Relaxed structures from a DFT study of these cases:
- MoO2Cl2 adsorbed on a full inhibitor layer of acetic acid (bound by AcOH + OH* → C2H3O2* + H2O; 5.4 per nm²), less one molecule per cell, on amorphous Al2O3 with 7.2 OH per nm²
- the reaction O-H* + MoO2Cl2 → O-MoO2Cl* + HCl at a full inhibitor layer of acetic acid (bound by AcOH + OH* → C2H3O2* + H2O; 5.4 per nm²), less one molecule per cell, on amorphous Al2O3 with 7.2 OH per nm²
- the reaction [C2H3O2]* + MoO2Cl2 → Cl* + [C2H3O2]MoO2Cl* at a full inhibitor layer of acetic acid (bound by AcOH + OH* → C2H3O2* + H2O; 5.4 per nm²), less one molecule per cell, on amorphous Al2O3 with 7.2 OH per nm²
- the reaction O-H* + MoO2Cl2 → O-MoO2Cl* + HCl at a full inhibitor layer of acetic acid (bound by AcOH + OH* → C2H3O2* + H2O; 5.4 per nm²) on amorphous Al2O3 with 7.2 OH per nm²
- the reaction [C2H3O2]* + MoO2Cl2 → Cl* + [C2H3O2]MoO2Cl* at a full inhibitor layer of acetic acid (bound by AcOH + OH* → C2H3O2* + H2O; 5.4 per nm²) on amorphous Al2O3 with 7.2 OH per nm²
- MoO2Cl2 adsorbed on a full inhibitor layer of acetic acid (bound by AcOH + OH* → C2H3O2* + H2O; 5.4 per nm²) on amorphous Al2O3 with 7.2 OH per nm²

They can include metastable forms and reference structures, such as a clean host or a free molecule. Learned potentials proposed many of the starting structures, and made any amorphous part.

A slab (Al36C12Cl2H26MoO69), relaxed in r2SCAN+rVV10 with the first 52 atoms held:
146
Lattice="10.3634 0 0 -0.0736 10.699 0 0 0 30" pbc="T T F"
H 0.559 4.656 6
H 9.607 0.713 6.199
H 5.632 10.403 6.731
O 0.467 5.129 6.829
O 9.748 10.666 6.761
H 9.216 6.821 7.071
O 5.081 10.394 7.52
H 5.85 3.325 7.611
H 1.074 0.032 7.696
O 8.667 6.339 7.703
O 9.895 2.857 7.856
O 7.309 9.059 7.923
O 7.394 1.112 8.008
O 5.21 2.731 8.013
O 2.407 3.369 8.13
Al 9.449 4.684 8.081
Al 1.776 5.05 8.104
O 2.843 6.349 8.106
Al 8.641 10.293 8.097
O 1.708 0.529 8.281
Al 1.059 2.227 8.485
Al 5.694 1.061 8.626
O 7.882 4.029 8.639
O 9.609 8.793 8.656
Al 8.473 2.212 8.85
Al 5.698 9.097 8.78
Al 8.071 7.672 8.858
O 3.776 9.044 9.201
Al 3.864 3.176 9.336
O 0.419 4.942 9.326
O 9.387 0.712 9.424
Al 3.141 7.388 9.432
O 4.031 1.361 9.509
O 6.329 7.542 9.528
Al 2.936 10.63 9.5
O 5.972 10.427 9.972
Al 6.879 4.149 10.114
O 0.801 2.328 10.245
O 5.134 4.168 10.174
Al 10.305 8.272 10.16
O 1.593 7.613 10.329
O 9.011 7.104 10.36
O 7.605 2.534 10.503
O 2.728 4.054 10.619
Al 0.226 0.58 10.739
O 4.096 6.629 10.674
Al 0.954 4.024 10.781
O 1.936 10.629 10.955
O 7.274 5.504 11.122
Al 5.875 6.843 11.183
O 9.971 9.604 11.252
Al 4.009 4.947 11.604
Al 5.891 10.149 11.624
Al 8.892 5.904 11.666
O 10.039 4.524 11.907
Al 8.07 1.895 12.084
Al 2.005 7.333 12.116
O 6.397 8.498 12.121
O 9.737 1.288 12.234
O 6.904 0.641 12.523
O 2.442 5.678 12.551
O 5.286 5.94 12.629
O 4.457 10.625 12.571
Al 2.576 10.476 12.685
O 0.343 7.506 12.757
O 4.42 3.647 12.905
Al 10.073 9.149 12.931
O 2.899 8.614 13.036
O 7.704 3.25 13.151
O 2.352 1.486 13.325
O 8.593 5.934 13.405
O 0.887 10.26 13.544
Al 0.447 1.273 13.715
Al 6.059 3.562 13.712
Al 9.476 4.317 13.779
Al 5.649 0.482 13.924
Al 6.939 8.608 13.85
O 8.712 8.585 13.925
Al 3.557 2.524 14.077
O 0.152 2.92 14.247
Al 2.131 5.396 14.272
Al 5.094 6.174 14.337
Al 9.682 6.96 14.429
O 5.331 2.085 14.484
O 0.435 5.534 14.598
O 5.486 7.881 14.593
Al 3.669 8.361 14.669
O 3.419 6.51 14.839
O 6.788 10.165 14.751
O 2.727 3.853 14.964
O 6.103 4.868 14.958
O 4.133 10.271 15.065
O 9.526 0.905 15.251
O 0.448 8.065 15.445
O 8.686 4.015 15.483
H 2.101 3.544 15.659
O 8.425 6.691 15.845
Al 8.117 10.626 15.824
O 3.301 1.413 15.912
Al 9.713 2.622 15.88
Al 7.513 5.167 16.031
O 2.49 8.618 16.036
C 3.797 0.302 16.099
H 8.237 7.509 16.349
C 1.377 8.045 16.282
O 0.911 3 16.776
O 8.326 9.162 16.85
O 7.259 0.972 16.982
O 5.853 6.6 17.23
O 8.857 2.406 17.542
H 4.483 9.53 17.475
C 3.989 10.497 17.478
H 0.375 6.697 17.607
C 1.223 7.376 17.603
O 7.093 4.853 17.747
C 7.794 1.8 17.804
H 2.142 6.845 17.851
H 4.696 0.541 17.968
C 1.281 2.944 18.006
H 3.056 10.438 18.037
C 6.242 5.791 18.082
C 8.713 9.286 18.115
H 0.759 0.872 18.166
H 1.082 8.139 18.376
O 1.852 3.933 18.515
H 8.609 7.171 18.529
O 9.256 10.297 18.521
C 1.052 1.705 18.794
H 6.092 2.396 18.903
C 8.382 8.126 19.001
C 7.104 2.035 19.099
H 7.305 8.149 19.186
H 1.946 1.483 19.376
H 0.234 1.887 19.497
C 5.827 5.819 19.512
H 7.022 1.087 19.633
H 7.64 2.768 19.693
H 5.285 4.901 19.746
H 5.191 6.674 19.724
H 8.912 8.209 19.945
Cl 10.045 4.913 20.086
H 6.715 5.824 20.147
O 2.686 6.136 20.304
Cl 3.691 3.07 20.608
Mo 1.955 4.647 20.578
O 1.704 4.556 22.236

A slab (Al36C12Cl2H26MoO69), relaxed in r2SCAN+rVV10 with the first 52 atoms held:
146
Lattice="10.3634 0 0 -0.0736 10.699 0 0 0 30" pbc="T T F"
H 0.559 4.656 6
H 9.607 0.713 6.199
H 5.632 10.403 6.731
O 0.467 5.129 6.829
O 9.748 10.666 6.761
H 9.216 6.821 7.071
O 5.081 10.394 7.52
H 5.85 3.325 7.611
H 1.074 0.032 7.696
O 8.667 6.339 7.703
O 9.895 2.857 7.856
O 7.309 9.059 7.923
O 7.394 1.112 8.008
O 5.21 2.731 8.013
O 2.407 3.369 8.13
Al 9.449 4.684 8.081
Al 1.776 5.05 8.104
O 2.843 6.349 8.106
Al 8.641 10.293 8.097
O 1.708 0.529 8.281
Al 1.059 2.227 8.485
Al 5.694 1.061 8.626
O 7.882 4.029 8.639
O 9.609 8.793 8.656
Al 8.473 2.212 8.85
Al 5.698 9.097 8.78
Al 8.071 7.672 8.858
O 3.776 9.044 9.201
Al 3.864 3.176 9.336
O 0.419 4.942 9.326
O 9.387 0.712 9.424
Al 3.141 7.388 9.432
O 4.031 1.361 9.509
O 6.329 7.542 9.528
Al 2.936 10.63 9.5
O 5.972 10.427 9.972
Al 6.879 4.149 10.114
O 0.801 2.328 10.245
O 5.134 4.168 10.174
Al 10.305 8.272 10.16
O 1.593 7.613 10.329
O 9.011 7.104 10.36
O 7.605 2.534 10.503
O 2.728 4.054 10.619
Al 0.226 0.58 10.739
O 4.096 6.629 10.674
Al 0.954 4.024 10.781
O 1.936 10.629 10.955
O 7.274 5.504 11.122
Al 5.875 6.843 11.183
O 9.971 9.604 11.252
Al 4.009 4.947 11.604
Al 5.889 10.149 11.624
Al 8.893 5.905 11.668
O 10.04 4.522 11.908
Al 8.069 1.893 12.084
Al 2.002 7.33 12.114
O 6.393 8.497 12.124
O 9.737 1.289 12.235
O 6.904 0.638 12.525
O 2.443 5.676 12.555
O 5.286 5.94 12.629
O 4.456 10.626 12.571
O 0.336 7.499 12.746
Al 2.575 10.475 12.684
O 4.421 3.645 12.904
Al 10.073 9.143 12.931
O 2.898 8.611 13.031
O 7.702 3.246 13.151
O 2.353 1.485 13.327
O 8.59 5.927 13.408
O 0.888 10.259 13.54
Al 0.447 1.271 13.716
Al 6.06 3.56 13.712
Al 9.48 4.314 13.78
Al 5.649 0.481 13.926
Al 6.937 8.612 13.852
O 8.707 8.58 13.923
Al 3.558 2.524 14.072
O 0.164 2.921 14.247
Al 2.131 5.396 14.276
Al 5.095 6.174 14.336
Al 9.674 6.955 14.43
O 5.328 2.084 14.486
O 0.434 5.534 14.599
O 5.488 7.879 14.6
Al 3.667 8.362 14.663
O 3.419 6.511 14.841
O 6.794 10.17 14.758
O 2.733 3.851 14.968
O 6.101 4.868 14.959
O 4.14 10.267 15.059
O 9.536 0.909 15.25
O 0.442 8.078 15.413
O 8.686 4.005 15.484
H 2.103 3.537 15.658
Al 8.132 10.624 15.826
O 3.303 1.398 15.924
Al 9.731 2.626 15.884
O 8.426 6.678 15.858
Al 7.511 5.152 16.037
O 2.478 8.636 16.017
C 3.804 0.289 16.101
C 1.36 8.074 16.262
H 8.228 7.497 16.355
O 0.915 3.034 16.787
O 8.334 9.158 16.852
O 7.298 0.965 17.009
O 5.863 6.543 17.28
H 4.399 9.457 17.465
C 4.026 10.477 17.471
O 8.905 2.393 17.561
H 0.297 6.818 17.626
C 1.195 7.43 17.589
O 7.082 4.767 17.738
C 7.849 1.78 17.834
H 2.074 6.821 17.799
H 4.867 0.44 17.881
C 1.211 3.097 18.039
C 6.216 5.682 18.097
C 8.76 9.275 18.105
H 3.142 10.557 18.1
H 0.909 0.991 18.254
H 1.159 8.201 18.364
O 1.554 4.199 18.52
O 9.376 10.255 18.484
H 8.593 7.172 18.557
C 1.175 1.853 18.856
H 6.148 2.257 18.997
C 8.38 8.141 19.01
C 7.192 1.982 19.153
H 7.3 8.185 19.171
H 2.143 1.727 19.342
C 5.735 5.616 19.507
H 0.431 1.967 19.648
H 5.135 4.713 19.645
H 7.212 1.034 19.696
H 7.7 2.755 19.72
H 5.126 6.48 19.754
O 2.609 6.184 20.015
H 8.898 8.226 19.961
H 6.594 5.532 20.177
Cl 9.857 4.666 20.434
Mo 1.845 4.801 20.6
O 2.973 3.542 20.695
Cl 1.634 5.307 22.817

A slab (Al36C12H26O67), relaxed in r2SCAN+rVV10 with the first 52 atoms held:
141
Lattice="10.3634 0 0 -0.0736 10.699 0 0 0 27.5" pbc="T T F"
H 0.559 4.656 6
H 9.607 0.713 6.199
H 5.632 10.403 6.731
O 0.467 5.129 6.829
O 9.748 10.666 6.761
H 9.216 6.821 7.071
O 5.081 10.394 7.52
H 5.85 3.325 7.611
H 1.074 0.032 7.696
O 8.667 6.339 7.703
O 9.895 2.857 7.856
O 7.309 9.059 7.923
O 7.394 1.112 8.008
O 5.21 2.731 8.013
O 2.407 3.369 8.13
Al 9.449 4.684 8.081
Al 1.776 5.05 8.104
O 2.843 6.349 8.106
Al 8.641 10.293 8.097
O 1.708 0.529 8.281
Al 1.059 2.227 8.485
Al 5.694 1.061 8.626
O 7.882 4.029 8.639
O 9.609 8.793 8.656
Al 8.473 2.212 8.85
Al 5.698 9.097 8.78
Al 8.071 7.672 8.858
O 3.776 9.044 9.201
Al 3.864 3.176 9.336
O 0.419 4.942 9.326
O 9.387 0.712 9.424
Al 3.141 7.388 9.432
O 4.031 1.361 9.509
O 6.329 7.542 9.528
Al 2.936 10.63 9.5
O 5.972 10.427 9.972
Al 6.879 4.149 10.114
O 0.801 2.328 10.245
O 5.134 4.168 10.174
Al 10.305 8.272 10.16
O 1.593 7.613 10.329
O 9.011 7.104 10.36
O 7.605 2.534 10.503
O 2.728 4.054 10.619
Al 0.226 0.58 10.739
O 4.096 6.629 10.674
Al 0.954 4.024 10.781
O 1.936 10.629 10.955
O 7.274 5.504 11.122
Al 5.875 6.843 11.183
O 9.971 9.604 11.252
Al 4.009 4.947 11.604
Al 5.891 10.151 11.624
Al 8.891 5.905 11.669
O 10.038 4.526 11.906
Al 8.073 1.896 12.085
Al 2.003 7.331 12.116
O 6.403 8.5 12.12
O 9.737 1.285 12.235
O 6.905 0.643 12.524
O 2.441 5.676 12.549
O 5.285 5.942 12.627
O 4.459 10.621 12.576
Al 2.575 10.475 12.685
O 0.339 7.504 12.756
O 4.427 3.641 12.895
Al 10.074 9.149 12.931
O 2.895 8.612 13.042
O 7.709 3.249 13.156
O 2.355 1.483 13.318
O 8.59 5.931 13.412
O 0.888 10.261 13.544
Al 0.451 1.277 13.717
Al 6.06 3.556 13.705
Al 9.48 4.312 13.78
Al 6.941 8.615 13.848
Al 5.65 0.482 13.926
O 8.714 8.586 13.935
Al 3.555 2.527 14.071
O 0.159 2.925 14.234
Al 2.135 5.385 14.271
Al 5.098 6.175 14.334
Al 9.685 6.957 14.428
O 5.331 2.084 14.486
O 0.437 5.537 14.598
O 5.491 7.883 14.589
Al 3.67 8.355 14.673
O 3.422 6.507 14.832
O 6.8 10.173 14.756
O 2.726 3.847 14.949
O 6.114 4.869 14.944
O 4.139 10.254 15.074
O 9.556 0.919 15.263
O 0.456 8.067 15.438
O 8.706 4.009 15.504
H 2.096 3.541 15.664
Al 8.146 10.637 15.81
O 3.295 1.403 15.894
Al 9.779 2.641 15.907
O 8.434 6.683 15.869
Al 7.52 5.155 16.018
C 3.784 0.294 16.094
O 2.498 8.588 16.061
H 8.226 7.51 16.346
C 1.387 7.997 16.27
O 0.972 3.03 16.741
O 8.353 9.181 16.85
O 7.301 0.97 16.993
O 5.724 6.584 17.169
C 1.239 7.225 17.538
H 4.366 9.501 17.506
C 3.958 10.507 17.484
O 8.89 2.415 17.569
H 2.067 6.515 17.62
H 0.294 6.69 17.559
O 6.954 4.826 17.697
C 7.83 1.801 17.812
H 4.746 0.507 17.926
C 1.582 3.058 17.915
C 5.985 5.671 17.958
O 2.451 3.88 18.146
C 8.724 9.279 18.119
H 3.036 10.562 18.062
H 1.309 7.913 18.385
H 0.836 1.1 18.463
H 8.59 7.17 18.539
O 9.329 10.242 18.553
C 1.165 2.028 18.926
H 6.099 2.35 18.893
H 4.413 4.733 18.998
H 7.199 8.117 19.02
C 8.291 8.124 18.978
C 7.119 2.024 19.103
C 5.217 5.444 19.218
H 0.308 2.416 19.48
H 4.755 6.373 19.549
H 7.071 1.075 19.641
H 1.98 1.861 19.628
H 7.628 2.775 19.699
H 5.852 5.024 19.997
H 8.705 8.223 19.978

A slab (Al36C12H26O67), relaxed in r2SCAN+rVV10 with the first 52 atoms held:
141
Lattice="10.3634 0 0 -0.0736 10.699 0 0 0 27.5" pbc="T T F"
H 0.559 4.656 6
H 9.607 0.713 6.199
H 5.632 10.403 6.731
O 0.467 5.129 6.829
O 9.748 10.666 6.761
H 9.216 6.821 7.071
O 5.081 10.394 7.52
H 5.85 3.325 7.611
H 1.074 0.032 7.696
O 8.667 6.339 7.703
O 9.895 2.857 7.856
O 7.309 9.059 7.923
O 7.394 1.112 8.008
O 5.21 2.731 8.013
O 2.407 3.369 8.13
Al 9.449 4.684 8.081
Al 1.776 5.05 8.104
O 2.843 6.349 8.106
Al 8.641 10.293 8.097
O 1.708 0.529 8.281
Al 1.059 2.227 8.485
Al 5.694 1.061 8.626
O 7.882 4.029 8.639
O 9.609 8.793 8.656
Al 8.473 2.212 8.85
Al 5.698 9.097 8.78
Al 8.071 7.672 8.858
O 3.776 9.044 9.201
Al 3.864 3.176 9.336
O 0.419 4.942 9.326
O 9.387 0.712 9.424
Al 3.141 7.388 9.432
O 4.031 1.361 9.509
O 6.329 7.542 9.528
Al 2.936 10.63 9.5
O 5.972 10.427 9.972
Al 6.879 4.149 10.114
O 0.801 2.328 10.245
O 5.134 4.168 10.174
Al 10.305 8.272 10.16
O 1.593 7.613 10.329
O 9.011 7.104 10.36
O 7.605 2.534 10.503
O 2.728 4.054 10.619
Al 0.226 0.58 10.739
O 4.096 6.629 10.674
Al 0.954 4.024 10.781
O 1.936 10.629 10.955
O 7.274 5.504 11.122
Al 5.875 6.843 11.183
O 9.971 9.604 11.252
Al 4.009 4.947 11.604
Al 5.893 10.156 11.625
Al 8.892 5.904 11.667
O 10.044 4.53 11.911
Al 8.079 1.902 12.086
Al 2.01 7.333 12.119
O 6.399 8.499 12.11
O 9.744 1.291 12.234
O 6.914 0.646 12.52
O 2.447 5.676 12.563
O 5.281 5.94 12.631
O 4.464 10.633 12.582
Al 2.577 10.492 12.681
O 0.347 7.511 12.763
O 4.446 3.613 12.856
Al 10.08 9.158 12.934
O 2.898 8.628 13.033
O 7.723 3.262 13.154
O 2.354 1.506 13.313
O 8.596 5.935 13.412
O 0.891 10.275 13.551
Al 0.458 1.293 13.715
Al 6.065 3.572 13.687
Al 9.479 4.314 13.785
Al 6.939 8.606 13.834
Al 5.665 0.495 13.924
O 8.714 8.586 13.926
Al 3.573 2.531 14.079
O 0.142 2.925 14.255
Al 2.139 5.394 14.288
Al 5.074 6.185 14.336
Al 9.691 6.963 14.422
O 5.365 2.099 14.483
O 0.44 5.54 14.616
O 5.483 7.891 14.576
Al 3.67 8.381 14.666
O 6.793 10.156 14.739
O 3.405 6.548 14.844
O 6.103 4.884 14.941
O 2.869 3.914 14.964
O 4.15 10.279 15.09
O 9.506 0.913 15.256
O 0.445 8.081 15.437
O 8.694 4.031 15.51
O 3.325 1.462 15.849
Al 8.119 10.611 15.811
Al 9.703 2.616 15.903
O 8.43 6.699 15.863
H 2.755 3.858 15.965
Al 7.509 5.179 16.005
O 2.484 8.643 16.038
C 3.769 0.339 16.079
H 8.239 7.528 16.348
C 1.368 8.083 16.278
O 0.826 2.867 16.863
O 8.364 9.169 16.862
O 7.2 0.883 16.989
O 5.672 6.642 17.168
O 8.715 2.41 17.532
O 2.48 4.159 17.525
C 3.843 10.568 17.489
H 0.276 6.86 17.642
C 1.195 7.439 17.614
H 4.244 9.561 17.553
C 1.347 3.686 17.702
O 6.935 4.901 17.693
C 7.675 1.77 17.779
H 2.055 6.795 17.807
H 4.595 0.573 17.974
C 5.955 5.735 17.951
H 2.878 10.635 17.993
C 8.743 9.301 18.126
H 1.171 8.216 18.383
O 9.338 10.279 18.536
H 9.959 4.49 18.618
H 8.544 7.193 18.552
H 5.93 2.418 18.773
C 0.545 4.045 18.925
C 6.918 2.033 19.037
H 4.316 4.887 18.951
C 8.324 8.158 19.011
H 7.238 8.204 19.132
C 5.187 5.497 19.214
H 0.288 3.134 19.466
H 6.786 1.095 19.578
H 7.437 2.765 19.649
H 1.098 4.73 19.563
H 4.818 6.443 19.608
H 5.784 4.97 19.956
H 8.806 8.236 19.982

A slab (Al36C12Cl2H26MoO69), relaxed in r2SCAN+rVV10 with the first 52 atoms held:
146
Lattice="10.3634 0 0 -0.0736 10.699 0 0 0 30" pbc="T T F"
H 0.559 4.656 6
H 9.607 0.713 6.199
H 5.632 10.403 6.731
O 0.467 5.129 6.829
O 9.748 10.666 6.761
H 9.216 6.821 7.071
O 5.081 10.394 7.52
H 5.85 3.325 7.611
H 1.074 0.032 7.696
O 8.667 6.339 7.703
O 9.895 2.857 7.856
O 7.309 9.059 7.923
O 7.394 1.112 8.008
O 5.21 2.731 8.013
O 2.407 3.369 8.13
Al 9.449 4.684 8.081
Al 1.776 5.05 8.104
O 2.843 6.349 8.106
Al 8.641 10.293 8.097
O 1.708 0.529 8.281
Al 1.059 2.227 8.485
Al 5.694 1.061 8.626
O 7.882 4.029 8.639
O 9.609 8.793 8.656
Al 8.473 2.212 8.85
Al 5.698 9.097 8.78
Al 8.071 7.672 8.858
O 3.776 9.044 9.201
Al 3.864 3.176 9.336
O 0.419 4.942 9.326
O 9.387 0.712 9.424
Al 3.141 7.388 9.432
O 4.031 1.361 9.509
O 6.329 7.542 9.528
Al 2.936 10.63 9.5
O 5.972 10.427 9.972
Al 6.879 4.149 10.114
O 0.801 2.328 10.245
O 5.134 4.168 10.174
Al 10.305 8.272 10.16
O 1.593 7.613 10.329
O 9.011 7.104 10.36
O 7.605 2.534 10.503
O 2.728 4.054 10.619
Al 0.226 0.58 10.739
O 4.096 6.629 10.674
Al 0.954 4.024 10.781
O 1.936 10.629 10.955
O 7.274 5.504 11.122
Al 5.875 6.843 11.183
O 9.971 9.604 11.252
Al 4.009 4.947 11.604
Al 5.905 10.163 11.636
Al 8.877 5.895 11.665
O 10.025 4.545 11.902
Al 8.09 1.905 12.094
Al 2.092 7.345 12.095
O 6.407 8.496 12.13
O 9.749 1.282 12.234
O 6.938 0.638 12.539
O 2.454 5.669 12.532
O 5.292 5.918 12.617
O 4.482 10.647 12.6
O 0.429 7.572 12.749
Al 2.59 10.496 12.688
O 4.45 3.576 12.817
Al 10.083 9.211 12.93
O 2.956 8.632 13.015
O 7.729 3.282 13.161
O 2.341 1.513 13.299
O 8.608 5.987 13.449
O 0.907 10.278 13.566
Al 0.447 1.307 13.737
Al 6.044 3.533 13.658
Al 9.42 4.322 13.824
O 8.757 8.538 13.917
Al 6.973 8.578 13.862
Al 5.693 0.454 13.967
Al 3.584 2.498 14.07
O 0.108 2.958 14.237
Al 9.889 6.983 14.218
Al 2.168 5.341 14.253
Al 5.084 6.148 14.319
O 5.374 2.069 14.475
O 0.462 5.506 14.543
O 5.531 7.833 14.611
Al 3.686 8.355 14.684
O 3.411 6.526 14.785
O 6.853 10.129 14.77
O 2.911 3.895 14.938
O 6.026 4.801 14.944
O 4.183 10.216 15.118
O 9.526 0.95 15.193
O 8.663 4.062 15.593
O 0.312 7.863 15.582
O 3.319 1.41 15.81
Al 8.228 10.566 15.817
Al 9.74 2.632 15.921
O 2.343 8.633 15.872
H 2.848 3.867 15.975
C 3.746 0.291 16.085
Al 7.205 4.72 16.273
C 1.365 7.928 16.264
O 0.927 2.92 16.741
O 8.754 9.192 16.786
O 7.221 6.318 17.002
O 7.45 0.799 17.11
O 4.447 7.123 17.317
O 2.703 3.987 17.448
H 2.271 6.423 17.401
O 6.42 3.646 17.474
C 1.479 7.166 17.533
C 3.777 10.523 17.487
O 8.952 2.348 17.607
H 3.631 9.451 17.572
C 1.604 3.449 17.686
H 4.887 0.017 17.786
H 0.543 6.677 17.783
O 6.376 8.836 17.89
C 9.453 9.381 17.882
C 8.088 1.512 17.957
O 10.21 10.332 18.035
H 3.16 0.377 18.119
Mo 5.972 7.203 18.055
H 1.813 7.821 18.338
C 5.686 3.983 18.48
H 8.957 7.398 18.579
H 5.153 1.929 18.772
O 5.519 5.153 18.857
C 9.217 8.378 18.976
C 1.062 3.4 19.081
H 0.091 3.897 19.106
C 5.023 2.892 19.253
H 3.967 3.137 19.332
C 7.848 1.302 19.411
H 0.878 2.359 19.357
H 6.988 0.663 19.588
H 10.078 8.314 19.637
H 8.365 8.731 19.563
H 8.746 0.808 19.794
H 1.742 3.876 19.783
H 7.761 2.257 19.926
H 5.44 2.873 20.261
Cl 5.932 7.46 20.422
Cl 8.323 4.952 20.695
H 7.339 5.813 20.688

A slab (Al36C12ClH25MoO69), relaxed in r2SCAN+rVV10 with the first 52 atoms held:
144
Lattice="10.3634 0 0 -0.0736 10.699 0 0 0 30" pbc="T T F"
H 0.559 4.656 6
H 9.607 0.713 6.199
H 5.632 10.403 6.731
O 0.467 5.129 6.829
O 9.748 10.666 6.761
H 9.216 6.821 7.071
O 5.081 10.394 7.52
H 5.85 3.325 7.611
H 1.074 0.032 7.696
O 8.667 6.339 7.703
O 9.895 2.857 7.856
O 7.309 9.059 7.923
O 7.394 1.112 8.008
O 5.21 2.731 8.013
O 2.407 3.369 8.13
Al 9.449 4.684 8.081
Al 1.776 5.05 8.104
O 2.843 6.349 8.106
Al 8.641 10.293 8.097
O 1.708 0.529 8.281
Al 1.059 2.227 8.485
Al 5.694 1.061 8.626
O 7.882 4.029 8.639
O 9.609 8.793 8.656
Al 8.473 2.212 8.85
Al 5.698 9.097 8.78
Al 8.071 7.672 8.858
O 3.776 9.044 9.201
Al 3.864 3.176 9.336
O 0.419 4.942 9.326
O 9.387 0.712 9.424
Al 3.141 7.388 9.432
O 4.031 1.361 9.509
O 6.329 7.542 9.528
Al 2.936 10.63 9.5
O 5.972 10.427 9.972
Al 6.879 4.149 10.114
O 0.801 2.328 10.245
O 5.134 4.168 10.174
Al 10.305 8.272 10.16
O 1.593 7.613 10.329
O 9.011 7.104 10.36
O 7.605 2.534 10.503
O 2.728 4.054 10.619
Al 0.226 0.58 10.739
O 4.096 6.629 10.674
Al 0.954 4.024 10.781
O 1.936 10.629 10.955
O 7.274 5.504 11.122
Al 5.875 6.843 11.183
O 9.971 9.604 11.252
Al 4.009 4.947 11.604
Al 5.897 10.161 11.633
Al 8.872 5.897 11.658
O 10.02 4.548 11.899
Al 8.084 1.906 12.094
Al 2.114 7.373 12.128
O 6.419 8.497 12.102
O 9.743 1.285 12.226
O 6.934 0.636 12.54
O 2.468 5.682 12.534
O 5.303 5.887 12.59
O 4.477 10.647 12.61
Al 2.586 10.467 12.717
O 4.422 3.582 12.842
O 0.454 7.603 12.808
Al 10.074 9.225 12.932
O 2.977 8.625 13.09
O 7.717 3.281 13.162
O 2.325 1.509 13.294
O 8.604 6.008 13.441
O 0.886 10.29 13.584
Al 0.433 1.317 13.727
Al 6.032 3.524 13.657
Al 9.427 4.347 13.809
Al 6.974 8.572 13.829
O 8.756 8.559 13.928
Al 5.678 0.457 13.953
Al 3.562 2.492 14.078
O 0.066 2.958 14.236
Al 2.174 5.332 14.246
Al 9.878 6.991 14.24
Al 5.082 6.139 14.274
O 5.363 2.064 14.48
O 0.469 5.501 14.497
O 5.56 7.801 14.545
O 3.43 6.473 14.818
O 6.792 10.105 14.766
O 6.018 4.801 14.923
Al 3.691 8.304 14.88
O 2.854 3.869 14.962
O 9.44 0.962 15.162
O 4.085 10.2 15.18
O 8.653 4.137 15.597
O 2.051 8.541 15.71
O 3.288 1.449 15.779
Al 8.147 10.601 15.803
Al 9.653 2.632 15.892
O 0.075 7.597 15.862
H 2.73 3.794 15.973
C 3.64 0.312 16.093
Al 7.197 4.842 16.236
C 1.242 7.778 16.311
O 0.831 2.738 16.737
O 4.417 7.885 16.822
O 8.678 9.257 16.799
O 7.115 6.507 16.888
O 7.296 0.859 17.032
H 2.475 6.379 17.294
O 2.583 3.763 17.537
C 1.651 7.051 17.549
C 3.502 10.59 17.516
O 8.802 2.393 17.564
O 6.461 3.88 17.585
H 2.965 9.653 17.624
C 1.544 3.115 17.727
O 4.844 5.387 17.759
Mo 5.783 7.43 17.78
C 7.893 1.599 17.888
C 9.37 9.415 17.898
H 4.528 10.419 17.859
H 0.824 6.475 17.95
H 3.097 0.673 18.098
C 5.387 4.333 18.143
O 6.466 8.93 18.13
O 10.01 10.431 18.148
H 2.042 7.741 18.298
H 9.07 7.337 18.38
C 9.291 8.278 18.88
H 4.632 2.548 19.005
H 0.78 1.688 19.113
C 1.097 2.732 19.108
C 7.536 1.451 19.325
C 4.855 3.571 19.308
H 6.526 1.068 19.444
H 0.216 3.324 19.362
H 10.207 8.218 19.463
H 8.469 8.496 19.565
H 8.232 0.713 19.733
H 3.962 4.053 19.684
H 1.88 2.918 19.839
H 7.682 2.388 19.856
Cl 5.375 7.042 20.04
H 5.627 3.535 20.078
